Relaxed point defects in Na2Ta4O11 (R-3c)

Each is one defect in a periodic cell, named by the atoms that it adds and removes. Nearby atoms may have rearranged, and its site needn't be the most stable one. Unless it was free, the lattice is the bulk crystal's, which may come from another functional.

One O vacancy (Na12O65Ta24, charge +2), loosely relaxed in r2SCAN:
101
Lattice="-9.318 -5.3797 0 -9.318 5.3797 0 -3.106 -1.7932 -12.2283" pbc="T T T"
Na -18.634 -3.545 -12.171
Na -12.4 -3.568 -12.109
Ta -9.254 -1.665 -12.133
Na -18.63 -0.097 -12.07
O -14.868 -0.271 -11.182
O -11.754 -5.679 -11.107
O -14.592 -3.137 -11.126
O -8.322 -3.07 -11.06
O -17.161 -1.952 -11.099
O -4.734 -1.958 -11.091
O -10.92 -1.912 -11.094
O -8.604 -0.233 -11.086
O -11.449 2.28 -11.114
O -12.411 -3.594 -9.58
O -15.511 1.795 -9.476
O -9.31 1.804 -9.538
Ta -14.657 -0.029 -9.33
Ta -11.555 -5.386 -9.172
O -10.086 -4.004 -9.153
Ta -14.38 -3.408 -9.184
Ta -11.276 -1.968 -9.177
Ta -17.501 -1.94 -9.155
Ta -5.074 -1.932 -9.158
O -13.19 -1.365 -9.248
O -19.39 -1.306 -9.196
O -4.666 0.006 -9.154
O -13.184 1.309 -9.2
Ta -11.298 1.936 -9.185
O -16.287 -4.027 -9.112
Ta -8.173 -3.395 -9.143
O -6.981 -1.328 -9.145
O -17.081 0.023 -9.147
O -10.863 -0.002 -9.142
Ta -8.451 0.031 -9.087
O -15.516 -1.776 -8.827
O -12.422 3.578 -8.761
O -9.307 -1.778 -8.738
O -11.736 -5.081 -7.239
O -14.057 -3.422 -7.247
O -7.794 -3.359 -7.158
O -5.288 -2.265 -7.181
O -17.667 -2.242 -7.229
O -11.501 -2.24 -7.238
O -14.709 0.118 -7.237
O -8.622 0.302 -7.191
O -10.936 1.973 -7.245
Na -6.155 0.223 -6.299
Ta -15.399 1.527 -6.3
Na -9.455 -1.766 -6.223
Na -3.124 -1.775 -6.167
Na -9.333 -5.345 -6.051
Ta -12.414 -3.606 -6.132
Na -15.516 -1.914 -6.125
Na -12.359 -0.08 -6.108
Ta -9.344 1.842 -6.1
O -10.8 -3.738 -4.996
O -13.12 -2.108 -5.01
O -4.066 0.436 -5.023
O -16.475 0.529 -5.008
O -10.27 0.471 -4.993
O -7.679 1.642 -5.016
O -13.997 1.711 -4.976
O -9.999 3.31 -4.984
O -6.258 -0.13 -3.597
O -12.46 -0.002 -3.483
O -9.324 -5.35 -3.442
O -8.52 -2.98 -3.205
Ta -10.398 -3.657 -3.074
Ta -13.289 -1.832 -3.102
O -10.873 -1.75 -3.071
O -14.774 -0.519 -3.075
O -2.415 -0.529 -3.074
Ta -16.663 0.083 -3.067
Ta -10.476 0.206 -3.063
Ta -4.264 0.165 -3.097
Ta -7.375 1.559 -3.093
O -5.426 2.116 -3.105
O -11.683 2.227 -3.053
O -7.73 3.547 -3.083
O -8.516 -0.385 -2.98
Ta -13.578 1.611 -3.026
Ta -10.222 3.616 -3.049
O -4.756 -1.807 -2.944
O -12.399 -3.605 -2.699
O -6.254 -3.611 -2.735
Ta -7.024 -1.769 -2.736
O -9.339 1.821 -2.675
O -10.239 -4.022 -1.161
O -17.011 0.182 -1.154
O -13.118 -1.529 -1.143
O -10.839 0.179 -1.138
O -4.624 0.156 -1.143
O -13.455 1.286 -1.128
O -7.143 1.283 -1.144
O -10.002 3.907 -1.131
O -6.973 -1.579 -0.939
Na -12.381 -3.584 -0.077
Na -9.324 1.789 -0.106
Ta -9.32 -5.367 0.001
Na -3.127 -1.757 -0.032
Ta -12.461 -0.074 -0.042

One O vacancy (Na12O65Ta24, charge +1, atomic moments summing to 0.5 μB), loosely relaxed in r2SCAN:
101
Lattice="-9.318 -5.3797 0 -9.318 5.3797 0 -3.106 -1.7932 -12.2283" pbc="T T T"
Na -18.637 -3.565 -12.17
Na -6.218 -3.568 -12.224
Ta -9.283 -1.735 -12.188
Na -18.628 -0.056 -12.186
Na -12.414 -3.582 -12.135
O -11.759 -5.679 -11.105
O -14.581 -3.124 -11.11
O -8.33 -3.096 -11.071
O -10.931 -1.954 -11.108
O -4.737 -1.954 -11.088
O -17.158 -1.945 -11.099
O -14.863 -0.283 -11.129
O -8.637 -0.276 -11.1
O -11.469 2.268 -11.105
O -12.42 -3.591 -9.569
O -9.32 1.805 -9.553
O -6.202 -3.577 -9.496
Ta -11.56 -5.381 -9.17
O -10.092 -4.009 -9.156
Ta -14.392 -3.406 -9.177
Ta -8.182 -3.397 -9.153
Ta -11.285 -1.966 -9.178
Ta -17.507 -1.94 -9.162
Ta -5.08 -1.928 -9.163
O -13.2 -1.359 -9.206
O -19.398 -1.311 -9.191
O -6.988 -1.327 -9.159
Ta -14.672 -0.013 -9.247
O -10.878 -0.001 -9.17
O -4.677 0.011 -9.158
O -13.195 1.319 -9.156
Ta -11.304 1.941 -9.176
O -16.3 -4.024 -9.141
O -17.086 0.022 -9.142
Ta -8.462 0.025 -9.13
O -15.528 -1.779 -8.791
O -9.317 -1.777 -8.761
O -3.111 -1.795 -8.767
O -11.743 -5.081 -7.241
O -14.061 -3.427 -7.235
O -7.827 -3.358 -7.176
O -17.682 -2.241 -7.234
O -11.485 -2.248 -7.241
O -5.296 -2.221 -7.178
O -14.804 0.225 -7.209
O -8.646 0.308 -7.22
O -10.943 1.977 -7.243
Na -9.412 -1.767 -6.195
Na -6.161 0.134 -6.211
Ta -15.468 1.677 -6.205
Ta -12.419 -3.598 -6.128
Na -15.528 -1.858 -6.142
Na -3.126 -1.78 -6.143
Na -12.41 -0.033 -6.081
Ta -9.335 1.825 -6.108
Na -9.325 -5.361 -6.049
O -10.794 -3.752 -4.996
O -13.1 -2.105 -5.001
O -4.05 0.444 -5.016
O -16.492 0.497 -4.987
O -10.281 0.476 -4.998
O -7.68 1.647 -5.023
O -13.92 1.654 -4.986
O -9.992 3.303 -4.981
O -6.229 -0.069 -3.58
O -12.441 -0.008 -3.46
O -9.319 -5.371 -3.414
O -8.554 -3.006 -3.201
Ta -10.394 -3.675 -3.079
O -17.009 -1.832 -3.074
Ta -13.251 -1.832 -3.078
O -10.89 -1.758 -3.058
O -14.739 -0.494 -3.065
O -2.408 -0.548 -3.074
O -8.518 -0.397 -3.053
Ta -16.641 0.087 -3.073
Ta -10.47 0.211 -3.063
Ta -4.254 0.153 -3.09
Ta -7.351 1.581 -3.095
O -11.662 2.198 -3.05
O -5.408 2.151 -3.082
O -4.724 -1.815 -3.01
Ta -13.592 1.604 -3.048
Ta -10.225 3.599 -3.049
Ta -7.039 -1.779 -2.928
O -12.389 -3.618 -2.689
O -15.566 1.752 -2.689
O -9.321 1.818 -2.672
O -7.154 1.28 -1.151
O -10.241 -4.025 -1.15
O -6.885 -1.555 -1.064
O -13.098 -1.522 -1.125
O -4.601 0.148 -1.142
O -17.01 0.154 -1.136
O -10.808 0.172 -1.126
O -13.411 1.305 -1.119
O -10.009 3.896 -1.123
Na -12.393 -3.594 -0.073
Na -9.314 1.793 -0.092
Ta -9.313 -5.369 -0.009
Ta -12.443 -0.037 -0.028

One Ta vacancy (Na12O66Ta23, charge -5), loosely relaxed in r2SCAN:
101
Lattice="-9.318 -5.3797 0 -9.318 5.3797 0 -3.106 -1.7932 -12.2283" pbc="T T T"
Na -9.397 -5.364 -12.203
Ta -9.318 -1.755 -12.209
Na -6.173 -0.072 -12.167
Na -12.371 0.053 -12.218
O -11.445 -5.325 -11.16
O -11.311 1.792 -11.164
O -14.563 -3.085 -11.088
O -8.383 -3.116 -11.075
O -17.135 -2.003 -11.101
O -10.947 -1.935 -11.079
O -5.222 -1.878 -11.129
O -14.904 -0.314 -11.098
O -8.645 -0.31 -11.063
O -12.438 -3.524 -9.497
O -15.595 1.747 -9.477
O -9.264 1.765 -9.482
Ta -11.605 -5.38 -9.389
Ta -5.09 -1.981 -9.351
Ta -11.28 1.965 -9.396
O -19.429 -1.414 -9.253
O -13.926 -5.36 -9.225
Ta -17.517 -1.966 -9.17
O -17.177 -0.021 -9.168
Ta -14.68 0.008 -9.177
O -13.246 1.368 -9.241
O -10.11 -4.018 -9.081
Ta -14.387 -3.427 -9.118
Ta -8.232 -3.435 -9.135
Ta -11.286 -1.932 -9.131
O -13.187 -1.294 -9.143
O -7.009 -1.344 -9.062
O -10.875 -0.011 -9.061
Ta -8.447 -0.018 -9.081
O -6.946 1.309 -9.137
O -12.431 3.577 -9.018
O -15.539 -1.787 -8.788
O -9.325 -1.797 -8.73
O -11.752 -5.105 -7.244
O -14.063 -3.425 -7.22
O -7.882 -3.444 -7.198
O -5.275 -2.273 -7.242
O -17.668 -2.232 -7.228
O -11.464 -2.235 -7.199
O -14.848 0.27 -7.232
O -8.621 0.299 -7.187
O -10.971 1.973 -7.24
Na -3.147 -1.816 -6.297
Na -12.411 -0.01 -6.16
Ta -12.307 -3.682 -6.112
Na -15.507 -1.773 -6.109
Na -9.329 -1.785 -6.073
Na -6.233 -0.021 -6.122
Ta -15.529 1.793 -6.117
Ta -9.433 1.887 -6.12
Na -18.592 0.02 -5.933
O -10.769 -3.768 -4.992
O -13.118 -2.094 -5.045
O -6.891 -2.065 -5
O -10.275 0.439 -5.033
O -4.072 0.438 -5.004
O -16.464 0.479 -4.99
O -7.677 1.631 -5.012
O -13.858 1.651 -5.034
O -9.988 3.31 -4.986
O -12.413 0.003 -3.502
O -6.201 -0.006 -3.443
O -9.309 -5.372 -3.215
Ta -13.29 -1.776 -3.152
O -10.865 -1.784 -3.17
O -14.729 -0.45 -3.17
O -11.631 2.225 -3.152
O -14.793 -3.103 -3.096
Ta -7.059 -1.802 -3.055
O -4.563 -1.773 -3.064
O -8.554 -0.504 -3.088
Ta -10.453 0.137 -3.1
Ta -4.222 0.172 -3.062
Ta -13.507 1.641 -3.098
Ta -7.352 1.634 -3.114
O -8.493 -3.164 -2.99
O -2.31 -0.38 -2.979
O -7.812 3.566 -3.008
Ta -16.649 0.188 -2.882
Ta -10.46 -3.761 -2.836
O -6.144 -3.541 -2.754
Ta -10.136 3.584 -2.841
O -12.475 -3.56 -2.748
O -9.301 1.729 -2.737
O -13.094 -1.483 -1.168
O -10.792 0.143 -1.153
O -13.357 1.322 -1.157
O -10.428 -3.587 -1.067
O -6.835 -1.48 -1.133
O -16.517 0.082 -1.103
O -4.604 0.209 -1.131
O -7.176 1.292 -1.145
O -10.294 3.531 -1.073
Na -15.566 -1.722 -0.066
Na -9.369 -1.845 -0.015
Ta -12.422 -0.039 -0.022
Na -12.343 3.57 -0.031

One Ta vacancy (Na12O66Ta23, charge -4, atomic moments summing to 0.9 μB), loosely relaxed in r2SCAN:
101
Lattice="-9.318 -5.3797 0 -9.318 5.3797 0 -3.106 -1.7932 -12.2283" pbc="T T T"
Na -9.385 -5.356 -12.194
Ta -9.317 -1.759 -12.213
Na -6.178 -0.067 -12.167
Na -12.368 0.051 -12.213
O -11.447 -5.333 -11.165
O -11.311 1.804 -11.166
O -14.569 -3.089 -11.091
O -8.377 -3.12 -11.075
O -17.139 -1.999 -11.1
O -10.941 -1.94 -11.081
O -5.205 -1.887 -11.14
O -14.908 -0.311 -11.097
O -8.633 -0.319 -11.059
O -12.439 -3.527 -9.509
O -15.59 1.746 -9.479
O -9.264 1.766 -9.488
Ta -11.61 -5.38 -9.378
Ta -11.277 1.966 -9.388
Ta -5.085 -1.991 -9.338
O -19.438 -1.415 -9.254
O -13.921 -5.369 -9.233
Ta -17.519 -1.962 -9.17
O -17.185 -0.021 -9.166
Ta -14.674 0.001 -9.177
O -13.243 1.373 -9.245
O -10.115 -4.02 -9.094
Ta -14.39 -3.431 -9.122
Ta -8.231 -3.443 -9.143
Ta -11.282 -1.935 -9.136
O -13.182 -1.291 -9.148
O -6.991 -1.348 -9.073
O -10.868 -0.011 -9.069
Ta -8.455 -0.01 -9.083
O -6.944 1.3 -9.137
O -12.432 3.575 -9.012
O -15.539 -1.79 -8.79
O -9.317 -1.8 -8.735
O -11.749 -5.103 -7.252
O -14.059 -3.429 -7.226
O -7.875 -3.445 -7.199
O -5.268 -2.27 -7.246
O -17.673 -2.233 -7.229
O -11.463 -2.239 -7.206
O -14.851 0.275 -7.233
O -8.621 0.296 -7.187
O -10.967 1.969 -7.244
Na -12.452 3.566 -6.275
Na -12.409 -0.01 -6.16
Ta -12.311 -3.679 -6.114
Na -15.508 -1.785 -6.12
Na -9.331 -1.785 -6.072
Na -6.232 -0.01 -6.112
Ta -15.529 1.793 -6.116
Ta -9.429 1.883 -6.119
Na -9.288 -5.362 -5.955
O -10.773 -3.764 -4.988
O -13.119 -2.09 -5.045
O -6.889 -2.07 -4.998
O -10.277 0.444 -5.026
O -4.067 0.438 -5.003
O -16.471 0.476 -4.985
O -7.68 1.635 -5.006
O -13.865 1.651 -5.032
O -9.99 3.308 -4.98
O -12.423 0.006 -3.497
O -6.201 -0.004 -3.442
O -9.307 -5.369 -3.22
O -10.874 -1.784 -3.163
O -14.748 -0.445 -3.158
O -14.794 -3.094 -3.096
Ta -13.283 -1.784 -3.149
Ta -7.066 -1.795 -3.055
O -4.555 -1.773 -3.066
O -8.559 -0.505 -3.084
Ta -10.457 0.14 -3.096
Ta -4.221 0.168 -3.061
Ta -13.508 1.649 -3.089
Ta -7.349 1.638 -3.11
O -11.625 2.227 -3.138
O -8.496 -3.168 -2.986
O -2.302 -0.379 -2.977
O -7.817 3.575 -3
Ta -16.654 0.197 -2.894
Ta -10.13 3.585 -2.855
Ta -10.463 -3.761 -2.843
O -6.15 -3.54 -2.753
O -12.476 -3.561 -2.743
O -9.3 1.733 -2.725
O -13.106 -1.474 -1.173
O -10.798 0.146 -1.151
O -13.363 1.326 -1.157
O -10.428 -3.599 -1.066
O -6.831 -1.482 -1.135
O -16.534 0.092 -1.092
O -4.6 0.205 -1.132
O -7.17 1.295 -1.142
O -10.291 3.54 -1.067
Na -15.561 -1.728 -0.065
Na -9.373 -1.845 -0.021
Ta -12.422 -0.035 -0.018
Na -12.352 3.563 -0.039

One interstitial O atom (Na12O67Ta24, charge -2), loosely relaxed in r2SCAN:
103
Lattice="-9.318 -5.3797 0 -9.318 5.3797 0 -3.106 -1.7932 -12.2283" pbc="T T T"
Na -12.427 -3.546 -12.174
Ta -15.522 -1.806 -12.214
Ta -9.268 -1.78 -12.195
Na -9.306 1.777 -12.173
Na -15.707 1.619 -12.025
O -11.809 -5.671 -11.16
O -10.974 -1.913 -11.152
O -14.527 -3.145 -11.124
O -8.362 -2.967 -11.055
O -17.08 -2.167 -11.138
O -4.757 -2.029 -11.138
O -14.737 -0.328 -11.118
O -8.632 -0.215 -11.145
O -11.425 2.259 -11.15
O -17.557 0.047 -10.35
O -12.497 -3.533 -9.573
O -15.588 1.678 -9.479
O -9.226 1.872 -9.516
Ta -17.62 -1.611 -9.259
O -6.891 -1.22 -9.256
O -13.076 1.32 -9.267
O -13.896 -5.378 -9.206
Ta -11.779 -5.373 -9.205
O -10.277 -3.986 -9.22
Ta -14.501 -3.407 -9.178
Ta -11.191 -2.009 -9.201
Ta -5.176 -1.973 -9.214
O -19.593 -1.386 -9.206
Ta -14.448 0.004 -9.18
O -10.73 0.004 -9.192
Ta -8.474 0.001 -9.189
Ta -11.187 2.018 -9.179
Ta -8.304 -3.758 -9.123
O -13.068 -1.297 -9.104
O -6.895 1.222 -9.125
O -9.23 -1.866 -8.861
O -15.586 -1.672 -8.893
O -3.174 -1.832 -8.819
O -17.597 -0.029 -8.036
O -14.076 -3.358 -7.255
O -17.679 -2.392 -7.323
O -5.205 -2.229 -7.262
O -11.805 -5.088 -7.248
O -7.762 -3.198 -7.239
O -11.418 -2.268 -7.242
O -8.626 0.226 -7.235
O -14.749 0.331 -7.25
O -10.969 1.93 -7.235
Na -15.658 -1.666 -6.338
Ta -12.423 -3.563 -6.151
Ta -6.21 -3.544 -6.17
Na -9.31 -1.76 -6.193
Ta -9.258 1.788 -6.175
Na -12.419 3.557 -6.22
Na -18.656 -0.031 -6.063
Na -12.394 0.042 -6.069
Na -6.223 0.024 -6.1
O -10.806 -3.774 -5.012
O -13.054 -2.07 -5.012
O -6.804 -2.078 -4.971
O -10.262 0.432 -5.01
O -16.455 0.487 -5.023
O -4.084 0.492 -5.01
O -7.681 1.613 -5.003
O -13.869 1.658 -4.989
O -9.971 3.275 -5.024
O -18.623 -0.005 -3.488
O -12.401 0.004 -3.452
O -6.2 0.018 -3.448
Ta -10.43 -3.753 -3.083
O -8.512 -3.153 -3.079
O -14.735 -3.113 -3.084
O -17.033 -1.777 -3.102
Ta -13.256 -1.787 -3.082
O -10.829 -1.809 -3.098
O -8.527 -0.478 -3.056
O -2.328 -0.457 -3.105
O -14.73 -0.428 -3.067
Ta -10.418 0.148 -3.09
Ta -16.649 0.177 -3.091
Ta -4.225 0.168 -3.083
Ta -13.544 1.626 -3.074
Ta -7.317 1.656 -3.051
O -11.651 2.26 -3.08
Ta -10.177 3.579 -3.104
Ta -7.034 -1.783 -3.048
O -4.649 -1.784 -3.038
O -12.407 -3.589 -2.702
O -15.512 1.793 -2.658
O -9.304 1.795 -2.72
O -10.289 -4.083 -1.16
O -13.023 -1.502 -1.169
O -10.766 0.147 -1.157
O -17.019 0.168 -1.161
O -4.58 0.204 -1.151
O -9.949 3.871 -1.176
O -6.849 -1.477 -1.125
O -13.348 1.326 -1.118
O -7.168 1.373 -1.146
Na -12.426 -3.584 -0.054
Na -6.245 -3.58 -0.084
Na -9.315 1.769 -0.078
Ta -9.32 5.343 -0.017

One interstitial O atom (Na12O67Ta24, charge -1, atomic moments summing to 0.9 μB), loosely relaxed in r2SCAN:
103
Lattice="-9.318 -5.3797 0 -9.318 5.3797 0 -3.106 -1.7932 -12.2283" pbc="T T T"
Na -12.417 -3.554 -12.175
Ta -9.274 -1.774 -12.214
Na -9.319 1.766 -12.213
Na -15.615 1.706 -12.112
O -11.783 -5.682 -11.148
O -14.531 -3.122 -11.12
O -8.339 -2.991 -11.064
O -17.103 -2.159 -11.145
O -4.752 -2.023 -11.129
O -10.958 -1.918 -11.15
O -14.782 -0.308 -11.115
O -8.628 -0.234 -11.14
O -11.437 2.252 -11.143
O -17.573 0 -10.205
O -12.484 -3.547 -9.584
O -15.589 1.685 -9.486
O -9.249 1.844 -9.539
O -13.9 -5.378 -9.202
Ta -11.735 -5.375 -9.202
O -10.249 -3.962 -9.226
Ta -14.475 -3.412 -9.18
Ta -11.213 -2.002 -9.204
Ta -5.153 -1.97 -9.208
Ta -17.587 -1.77 -9.249
O -19.566 -1.414 -9.178
O -6.91 -1.25 -9.234
Ta -14.471 0.004 -9.185
O -10.752 0.004 -9.193
Ta -8.47 0.002 -9.191
O -13.103 1.334 -9.244
Ta -11.212 2.013 -9.178
Ta -8.271 -3.602 -9.133
O -13.094 -1.312 -9.133
O -6.912 1.254 -9.146
O -15.586 -1.68 -8.89
O -9.25 -1.837 -8.844
O -3.165 -1.82 -8.805
O -17.578 0.008 -8.179
O -11.781 -5.077 -7.252
O -14.067 -3.358 -7.262
O -17.662 -2.375 -7.315
O -5.217 -2.248 -7.263
O -14.784 0.319 -7.257
O -7.787 -3.209 -7.234
O -11.427 -2.258 -7.248
O -8.627 0.244 -7.242
O -10.96 1.927 -7.235
Na -15.595 -1.716 -6.27
Ta -6.2 -3.556 -6.151
Na -9.321 -1.753 -6.165
Ta -9.271 1.78 -6.162
Na -12.421 3.566 -6.218
Na -9.357 -5.396 -6.097
Ta -12.414 -3.561 -6.147
Na -12.396 0.033 -6.073
Na -6.221 0.009 -6.084
O -10.801 -3.761 -5.012
O -13.063 -2.067 -5.016
O -6.816 -2.086 -4.973
O -10.256 0.434 -5.01
O -16.473 0.474 -5.033
O -4.077 0.49 -5.016
O -13.885 1.645 -4.991
O -7.681 1.615 -5.005
O -9.968 3.276 -5.026
O -18.628 -0.003 -3.486
O -12.403 0.007 -3.453
O -6.201 0.015 -3.451
Ta -10.431 -3.752 -3.075
O -8.516 -3.152 -3.076
O -14.739 -3.114 -3.088
O -17.042 -1.78 -3.097
Ta -13.261 -1.786 -3.085
O -10.832 -1.803 -3.091
O -8.528 -0.474 -3.052
O -2.328 -0.456 -3.102
O -14.735 -0.43 -3.072
Ta -10.42 0.15 -3.087
Ta -16.654 0.176 -3.093
Ta -4.225 0.167 -3.089
Ta -13.546 1.626 -3.064
Ta -7.32 1.653 -3.058
O -11.652 2.259 -3.081
Ta -10.175 3.58 -3.102
Ta -7.036 -1.785 -3.049
O -4.651 -1.788 -3.05
O -12.41 -3.586 -2.703
O -15.517 1.791 -2.661
O -9.305 1.794 -2.711
O -10.287 -4.078 -1.152
O -13.029 -1.494 -1.168
O -17.019 0.161 -1.159
O -4.576 0.197 -1.152
O -9.966 3.872 -1.169
O -6.845 -1.481 -1.121
O -10.773 0.16 -1.149
O -13.364 1.336 -1.11
O -7.157 1.367 -1.143
Na -12.426 -3.582 -0.064
Na -6.255 -3.58 -0.056
Na -9.297 1.778 -0.082
Ta -12.404 -0.01 -0.002
Ta -9.315 5.344 -0.02

One interstitial Na atom (Na13O66Ta24, charge +1), relaxed in r2SCAN:
103
Lattice="-9.318 -5.3797 0 -9.318 5.3797 0 -3.106 -1.7932 -12.2283" pbc="T T T"
Na -18.623 -3.561 -12.18
Ta -9.31 -1.762 -12.22
Ta -12.437 3.553 -12.215
Na -12.462 -3.522 -12.146
Na -16.973 0.308 -11.386
O -11.739 -5.665 -11.133
O -14.559 -3.194 -11.094
O -8.373 -3.066 -11.066
O -17.103 -1.963 -11.087
O -4.758 -1.956 -11.114
O -10.944 -1.947 -11.1
O -14.862 -0.354 -11.098
O -8.639 -0.274 -11.096
O -11.463 2.259 -11.106
O -12.431 -3.595 -9.555
O -6.227 -3.592 -9.552
O -9.32 1.814 -9.554
Ta -11.538 -5.374 -9.181
O -10.084 -3.997 -9.159
Ta -17.49 -1.955 -9.159
Ta -11.298 -1.959 -9.17
Ta -5.083 -1.969 -9.17
O -19.387 -1.311 -9.186
O -13.183 -1.334 -9.159
O -17.093 0.02 -9.178
Ta -14.658 -0.007 -9.174
O -10.884 0.01 -9.175
Ta -8.477 0.019 -9.163
O -4.717 -0.014 -9.157
O -13.205 1.355 -9.181
Ta -11.297 1.953 -9.162
Ta -14.402 -3.452 -9.118
Ta -8.178 -3.345 -9.077
O -7.015 -1.372 -9.131
O -6.994 1.341 -9.138
O -15.52 -1.798 -8.77
O -3.104 -1.78 -8.816
O -9.336 -1.758 -8.738
O -11.745 -5.085 -7.253
O -14.055 -3.437 -7.214
O -7.851 -3.42 -7.185
O -11.467 -2.263 -7.23
O -5.236 -2.278 -7.237
O -17.678 -2.241 -7.224
O -14.85 0.294 -7.235
O -8.662 0.311 -7.229
O -10.954 1.98 -7.241
Na -15.523 -1.789 -6.16
Na -3.088 -1.78 -6.163
Ta -12.386 -3.601 -6.111
Na -9.329 -1.773 -6.122
Na -18.616 0.003 -6.063
Na -12.423 -0.012 -6.076
Na -6.203 0.007 -6.063
Ta -15.482 1.777 -6.098
Ta -9.312 1.803 -6.121
O -10.79 -3.769 -4.984
O -13.089 -2.097 -5.002
O -6.859 -2.099 -4.992
O -16.479 0.448 -4.998
O -4.04 0.437 -5
O -10.29 0.466 -4.999
O -13.898 1.605 -4.965
O -7.704 1.624 -4.995
O -10.018 3.29 -4.997
O -9.329 -5.379 -3.455
O -6.202 0 -3.465
O -12.426 -0.012 -3.425
Ta -13.287 -1.811 -3.089
O -10.841 -1.792 -3.075
Ta -7.05 -1.791 -3.078
O -8.527 -0.437 -3.087
Ta -16.663 0.137 -3.084
Ta -10.444 0.163 -3.087
Ta -4.237 0.166 -3.078
Ta -7.348 1.614 -3.057
O -5.443 2.236 -3.083
Ta -10.161 3.577 -3.075
O -7.78 3.572 -3.089
Ta -10.432 -3.737 -3.036
O -8.536 -3.128 -3.041
O -4.663 -1.807 -3.026
O -14.764 -0.475 -3.047
O -2.352 -0.493 -2.997
Ta -13.554 1.616 -3.017
O -11.646 2.226 -3.028
O -12.419 -3.592 -2.693
O -9.323 1.785 -2.657
O -15.541 1.777 -2.635
O -17.055 0.108 -1.152
O -10.29 -4.063 -1.118
O -13.086 -1.549 -1.125
O -6.881 -1.447 -1.137
O -10.739 0.109 -1.11
O -4.572 0.179 -1.124
O -13.358 1.269 -1.111
O -7.161 1.354 -1.122
O -10.001 3.875 -1.119
Na -2.922 -1.407 -0.445
Na -6.812 -3.495 -0.288
Na -9.306 1.798 -0.05
Na -12.424 -3.569 -0.007
Ta -12.334 -0.132 -0.027

One interstitial Ta atom (Na12O66Ta25, charge +5), loosely relaxed in r2SCAN:
103
Lattice="-9.318 -5.3797 0 -9.318 5.3797 0 -3.106 -1.7932 -12.2283" pbc="T T T"
Ta -9.284 -1.791 -12.205
Na -18.561 -0.007 -12.184
Na -12.474 -3.588 -12.139
O -8.261 -3.15 -11.151
O -14.597 -0.083 -11.221
Ta -13.731 1.635 -11.154
O -11.793 2.151 -11.154
O -11.705 -5.66 -11.097
O -10.953 -1.963 -11.085
O -17.095 -1.856 -11.061
O -4.826 -1.874 -11.05
O -8.625 -0.315 -11.103
O -14.57 -2.99 -11.034
O -9.378 1.798 -9.712
O -15.337 1.823 -9.618
O -12.384 -3.626 -9.502
O -13.092 1.174 -9.317
O -9.922 -4.221 -9.19
O -16.411 -3.937 -9.167
Ta -8.126 -3.434 -9.243
Ta -17.475 -2.05 -9.166
Ta -11.334 -1.916 -9.161
O -19.419 -1.455 -9.16
O -16.887 -0.007 -9.167
Ta -8.583 -0.003 -9.179
Ta -11.454 -5.379 -9.087
Ta -14.397 -3.347 -9.147
O -13.279 -1.392 -9.107
O -7.082 -1.351 -9.139
O -10.813 0.018 -9.115
O -4.841 0.099 -9.124
Ta -5.197 -1.712 -8.955
Ta -11.234 2.022 -9.049
O -3.161 -1.78 -8.879
Ta -14.778 -0.068 -8.933
O -9.351 -1.864 -8.838
O -15.56 -1.828 -8.56
O -7.721 -3.413 -7.314
O -11.427 -2.319 -7.255
O -11.7 -5.148 -7.223
O -14.024 -3.45 -7.202
O -17.783 -2.227 -7.219
O -8.703 0.328 -7.243
O -14.71 0.371 -7.159
O -11.026 1.976 -7.199
O -5.265 -2.121 -7.128
Na -9.321 -1.805 -6.164
Na -18.667 -0.074 -6.173
Ta -12.425 -3.602 -6.126
Ta -9.279 1.776 -6.08
Ta -6.285 -3.491 -6.008
Na -15.553 -1.879 -6.023
Na -12.424 0.034 -6.008
Na -6.208 0.035 -5.985
Na -3.121 -1.775 -5.941
O -10.748 -3.835 -4.986
O -13.048 -2.121 -5.003
O -6.962 -2.077 -4.965
O -4.027 0.423 -5.008
O -16.549 0.458 -5.007
O -10.282 0.493 -4.979
O -13.919 1.678 -4.991
O -7.704 1.659 -4.985
O -10.042 3.308 -4.924
O -12.437 -0.023 -3.466
O -6.234 -0.011 -3.483
O -18.66 -0.041 -3.162
Ta -10.444 -3.702 -3.115
O -8.561 -3.116 -3.056
Ta -13.246 -1.831 -3.099
O -10.883 -1.783 -3.097
O -14.732 -0.445 -3.093
Ta -16.653 0.127 -3.109
Ta -10.461 0.188 -3.062
Ta -4.268 0.168 -3.094
Ta -13.618 1.556 -3.082
O -5.412 2.213 -3.11
Ta -10.251 3.546 -3.073
O -17 -1.804 -3.043
Ta -7.075 -1.781 -2.968
O -4.72 -1.821 -2.985
O -2.41 -0.554 -2.997
O -8.548 -0.411 -2.998
Ta -7.338 1.625 -3.027
O -11.684 2.181 -3.013
O -12.405 -3.611 -2.662
O -15.572 1.753 -2.652
O -9.328 1.829 -2.575
O -10.292 -3.943 -1.069
O -13.127 -1.511 -1.103
O -6.891 -1.514 -1.071
O -16.909 0.125 -1.062
O -10.822 0.084 -1.133
O -4.621 0.185 -1.149
O -13.396 1.321 -1.109
O -7.105 1.325 -1.121
Na -3.642 -1.835 -0.823
O -10.296 3.795 -0.824
Na -9.132 1.223 -0.24
Ta -9.183 -5.108 -0.116
Ta -12.466 -0.057 -0.087
Na -3.18 1.74 -0.062
Na -6.203 3.514 -0.056
